Relaxed structures: Pm-3m YZn(111) on Fm-3m Au(111)

1 cell of YZn(111) on 3 of Au(111), with [1-10] along [1-21]; the film is strained by +0.2% and +0.2% in the plane and +0.0% along its normal. The learned potential PET-MAD placed the film on the substrate, for up to three pairs of terminations. DFT then relaxed up to 6 Å on each side of the interface, with the rest of the substrate held and the rest of the film rigid, and the same atoms of each slab alone.

The interface (15 Au, 6 Y and 6 Zn atoms), relaxed in r2SCAN+rVV10:
27
Lattice="0 5.0357 0 -4.361 -2.5178 0 0 0 36" pbc="T T F"
Au -4.359 -0.842 6.523
Au -2.906 1.676 6.523
Au -1.452 4.194 6.523
Au -2.907 -0.004 8.951
Au -1.454 2.514 8.951
Au 0 5.032 8.951
Au -2.907 -1.679 11.322
Au -1.454 0.839 11.322
Au 0 3.357 11.322
Au -2.835 1.609 13.618
Au -0.03 1.796 13.621
Au -1.588 -0.905 14.061
Au -4.065 -2.278 15.746
Au -1.784 3.825 17.024
Au -3.212 1.287 17.846
Y -0.346 1.359 18.305
Zn -1.839 3.935 19.644
Y -3.263 1.391 20.67
Zn -0.339 1.382 21.512
Y -1.801 3.907 22.639
Zn -3.26 1.392 23.673
Y -0.35 1.381 24.656
Zn -1.801 3.9 25.678
Y -3.258 1.38 26.667
Zn -0.35 1.383 27.843
Y -1.804 3.899 28.757
Zn -3.258 1.381 29.414

The strained slab of Pm-3m YZn(111) alone (6 Y and 6 Zn atoms), relaxed in r2SCAN+rVV10:
12
Lattice="0 5.0357 0 -4.361 -2.5178 0 0 0 24" pbc="T T F"
Y -0.361 1.399 6.595
Zn -1.813 3.921 7.493
Y -3.266 1.403 8.575
Zn -0.357 1.407 9.58
Y -1.81 3.926 10.616
Zn -3.266 1.406 11.605
Y -0.36 1.403 12.64
Zn -1.811 3.923 13.662
Y -3.268 1.402 14.651
Zn -0.36 1.406 15.827
Y -1.814 3.921 16.741
Zn -3.268 1.403 17.398

The interface (15 Au, 6 Y and 6 Zn atoms), relaxed in r2SCAN+rVV10:
27
Lattice="0 5.0357 0 -4.361 -2.5178 0 0 0 35.84" pbc="T T F"
Au -4.359 -0.842 6.669
Au -2.906 1.676 6.669
Au -1.452 4.194 6.669
Au -2.907 -0.004 9.097
Au -1.454 2.514 9.097
Au 0 5.032 9.097
Au -2.907 -1.679 11.468
Au -1.454 0.839 11.468
Au 0 3.357 11.468
Au -1.459 -0.843 13.822
Au -2.91 1.675 13.823
Au -0.007 1.675 13.829
Au -0.072 -0.014 16.259
Au -2.923 0.052 16.252
Au -1.441 2.488 16.254
Zn -2.925 -1.674 18.202
Y -0.009 3.358 18.807
Zn -1.466 0.831 19.962
Y -2.922 -1.681 21.089
Zn -0.013 3.365 22.038
Y -1.471 0.835 23.086
Zn -2.925 -1.686 24.095
Y -0.02 3.349 25.098
Zn -1.47 0.834 26.141
Y -2.924 -1.685 27.166
Zn -0.017 3.349 28.217
Y -1.473 0.835 29.092

The strained slab of Pm-3m YZn(111) alone (6 Y and 6 Zn atoms), relaxed in r2SCAN+rVV10:
12
Lattice="0 5.0357 0 -4.361 -2.5178 0 0 0 24" pbc="T T F"
Zn -2.927 -1.679 6.596
Y -0.023 3.353 7.311
Zn -1.475 0.837 8.128
Y -2.929 -1.681 9.368
Zn -0.023 3.354 10.359
Y -1.473 0.843 11.375
Zn -2.928 -1.677 12.397
Y -0.023 3.358 13.401
Zn -1.473 0.842 14.444
Y -2.927 -1.677 15.469
Zn -0.02 3.358 16.52
Y -1.476 0.843 17.395
